Relaxed structures: P42/mnm RuO2(110) on Fm-3m ScSe(100)

4 cells of RuO2(110) on 5 of ScSe(100), with [1-1-2] along [01-3]; the film is strained by −2.0% and −3.5% in the plane and +1.1% along its normal. The learned potential PET-MAD placed the film on the substrate, for up to three pairs of terminations. DFT then relaxed up to 6 Å on each side of the interface, with the rest of the substrate held and the rest of the film rigid, and the same atoms of each slab alone.

The interface (64 O, 32 Ru, 25 Sc and 25 Se atoms), relaxed in r2SCAN+rVV10:
146
Lattice="3.8564 7.7129 0 -7.7129 3.8564 0 0 0 40.32" pbc="T T F"
Se -1.93 1.918 7.396
Se -5.786 5.774 7.396
Se -1.93 5.774 7.396
Se 1.926 5.774 7.396
Se -1.93 9.631 7.396
Sc -3.858 3.846 7.753
Sc -0.002 3.846 7.753
Sc -3.858 7.703 7.753
Sc -0.002 7.703 7.753
Sc -3.858 11.559 7.753
Sc -1.929 1.918 10.179
Sc -5.785 5.774 10.179
Sc -1.929 5.774 10.179
Sc 1.928 5.774 10.179
Sc -1.929 9.631 10.179
Se -3.859 3.847 10.32
Se -0.003 3.847 10.32
Se -3.859 7.703 10.32
Se -0.003 7.703 10.32
Se -3.859 11.56 10.32
Sc 0 0 12.969
Se -1.928 1.928 12.969
Sc -3.856 3.856 12.969
Sc 0 3.856 12.969
Se -5.785 5.785 12.969
Se -1.928 5.785 12.969
Se 1.928 5.785 12.969
Sc -3.856 7.713 12.969
Sc 0 7.713 12.969
Se -1.928 9.641 12.969
Se -0.064 3.844 15.677
Se -3.797 3.861 15.67
Se -3.832 7.708 15.669
Se 0.011 7.717 15.692
Se 3.819 7.728 15.681
Sc -5.787 5.784 15.835
Sc 1.903 5.756 15.787
Sc -1.904 9.67 15.78
Sc -1.942 5.778 16.112
Sc -1.92 1.94 16.239
Se 1.775 5.741 18.293
Se -5.801 5.809 18.289
Se -1.709 9.66 18.258
Se -2.175 5.843 18.766
Se -1.647 1.815 18.941
Sc -0.048 7.593 19.522
Sc -7.12 3.831 19.846
Sc -0.103 4.337 19.94
Sc -4.446 7.715 19.91
Sc -3.781 3.153 20.09
O -3.768 9.596 20.483
O 1.487 3.466 20.789
O -5.395 4.131 20.776
O 0.341 6.14 20.8
O -0.442 9.025 20.827
O -4.058 6.427 21.561
O 0.211 1.164 21.673
O -0.916 4.164 21.939
O -3.224 3.381 22.003
Ru -1.477 2.222 22.067
O -1.815 7.174 22.127
O 1.848 8.067 22.14
Ru -2.529 5.338 22.174
Ru -5.763 5.712 22.177
Ru -5.228 2.649 22.279
Ru 0.916 4.729 22.333
Ru 0.021 7.606 22.278
Ru -3.222 8.526 22.283
Ru -4.123 10.791 22.258
O -5.001 9.158 22.566
O 1.431 3.211 23.437
O -5.42 4.247 23.421
O 0.389 6.162 23.518
O -0.51 9.061 23.484
O -1.382 2.353 24.02
O -2.366 5.221 24.072
O 3.491 7.244 24.162
O -3.246 8.134 24.166
O -3.662 3.201 25.347
Ru -1.885 3.785 25.327
O -4.611 6.089 25.335
Ru -0.919 0.924 25.352
Ru 1.496 3.305 25.406
Ru -5.266 4.274 25.393
O -0.108 4.374 25.394
O 2.138 5.129 25.37
O -6.862 5.354 25.429
Ru 0.529 6.198 25.421
Ru -2.836 6.679 25.369
O -1.07 7.271 25.448
O 1.173 8.021 25.367
Ru -0.434 9.093 25.415
Ru -3.799 9.587 25.404
O -2.031 10.166 25.42
O -1.395 2.35 26.644
O -2.359 5.242 26.644
O 3.425 7.17 26.644
O -3.323 8.134 26.644
O 1.493 3.313 27.323
O -5.256 4.277 27.323
O 0.528 6.205 27.323
O -0.436 9.098 27.323
O 0.197 1.275 28.59
Ru -1.401 2.349 28.608
Ru -4.774 2.83 28.561
O -2.997 3.425 28.583
O -0.767 4.168 28.59
Ru 1.011 4.759 28.561
Ru -2.365 5.242 28.608
Ru -5.738 5.723 28.561
O -3.961 6.317 28.583
O -1.731 7.06 28.59
Ru 3.42 7.17 28.608
Ru 0.047 7.651 28.561
Ru -3.329 8.134 28.608
O 1.824 8.245 28.583
O -4.925 9.21 28.583
O -2.695 9.952 28.59
O 1.497 3.314 29.793
O -5.251 4.278 29.793
O 0.533 6.206 29.793
O -0.431 9.099 29.793
O -1.405 2.346 30.556
O -2.369 5.239 30.556
O 3.416 7.167 30.556
O -3.333 8.131 30.556
Ru 1.487 3.309 31.672
Ru -5.262 4.273 31.672
Ru 0.523 6.201 31.672
Ru -0.441 9.093 31.672
O -3.67 3.197 31.828
O -0.104 4.386 31.812
O 2.115 5.125 31.828
O -6.853 5.35 31.812
O -4.634 6.089 31.828
O -1.068 7.278 31.812
O 1.151 8.018 31.828
O -2.032 10.171 31.812
Ru -0.924 0.902 31.866
Ru -1.888 3.794 31.866
Ru -2.852 6.687 31.866
Ru -3.817 9.579 31.866
O -1.399 2.351 33.004
O -2.363 5.244 33.004
O 3.422 7.172 33.004
O -3.327 8.136 33.004

The strained slab of P42/mnm RuO2(110) alone (64 O and 32 Ru atoms), relaxed in r2SCAN+rVV10:
96
Lattice="3.8564 7.7129 0 -7.7129 3.8564 0 0 0 25.6" pbc="T T F"
O 1.5 3.325 6.768
O -5.249 4.289 6.768
O 0.536 6.217 6.768
O -0.428 9.109 6.768
Ru -4.777 2.84 7.884
Ru 1.008 4.768 7.884
Ru -5.741 5.732 7.884
Ru 0.044 7.66 7.884
O 0.183 1.278 7.958
O -2.987 3.435 7.971
O -0.781 4.17 7.958
O -3.952 6.327 7.971
O -1.745 7.063 7.958
O 1.833 8.255 7.971
O -4.916 9.22 7.971
O -2.709 9.955 7.958
Ru -1.402 2.357 8.135
Ru -2.366 5.249 8.135
Ru 3.418 7.177 8.135
Ru -3.331 8.141 8.135
O 1.491 3.321 9.223
O -5.258 4.286 9.223
O 0.526 6.214 9.223
O -0.438 9.106 9.223
O -1.396 2.359 9.995
O -2.36 5.251 9.995
O 3.424 7.179 9.995
O -3.324 8.143 9.995
Ru -0.915 0.912 11.24
O -3.655 3.213 11.183
Ru 1.495 3.323 11.153
Ru -1.879 3.805 11.24
Ru -5.254 4.287 11.153
O -0.104 4.397 11.184
O 2.13 5.141 11.183
O -6.852 5.361 11.184
O -4.619 6.105 11.183
Ru 0.531 6.215 11.153
Ru -2.843 6.697 11.24
O -1.068 7.289 11.184
O 1.166 8.034 11.183
Ru -0.433 9.107 11.153
Ru -3.807 9.589 11.24
O -2.032 10.181 11.184
O -1.397 2.358 12.462
O -2.361 5.251 12.462
O 3.424 7.179 12.462
O -3.325 8.143 12.462
O 1.491 3.322 13.141
O -5.258 4.286 13.141
O 0.527 6.214 13.141
O -0.437 9.107 13.141
O 0.195 1.284 14.408
Ru -1.403 2.358 14.426
Ru -4.776 2.839 14.379
O -2.999 3.434 14.4
O -0.769 4.176 14.408
Ru 1.009 4.767 14.379
Ru -2.367 5.251 14.426
Ru -5.74 5.731 14.379
O -3.963 6.326 14.4
O -1.733 7.069 14.408
Ru 3.418 7.179 14.426
Ru 0.045 7.66 14.379
Ru -3.331 8.143 14.426
O 1.822 8.254 14.4
O -4.927 9.218 14.4
O -2.697 9.961 14.408
O 1.496 3.323 15.611
O -5.253 4.287 15.611
O 0.532 6.215 15.611
O -0.433 9.108 15.611
O -1.407 2.355 16.374
O -2.371 5.248 16.374
O 3.414 7.176 16.374
O -3.335 8.14 16.374
Ru 1.485 3.318 17.489
Ru -5.264 4.282 17.489
Ru 0.521 6.21 17.489
Ru -0.443 9.102 17.489
O -3.672 3.206 17.646
O -0.106 4.395 17.629
O 2.113 5.134 17.646
O -6.854 5.359 17.629
O -4.636 6.098 17.646
O -1.07 7.287 17.629
O 1.149 8.026 17.646
O -2.034 10.18 17.629
Ru -0.926 0.911 17.683
Ru -1.89 3.803 17.683
Ru -2.854 6.695 17.683
Ru -3.818 9.588 17.683
O -1.401 2.36 18.822
O -2.365 5.252 18.822
O 3.42 7.18 18.822
O -3.329 8.145 18.822
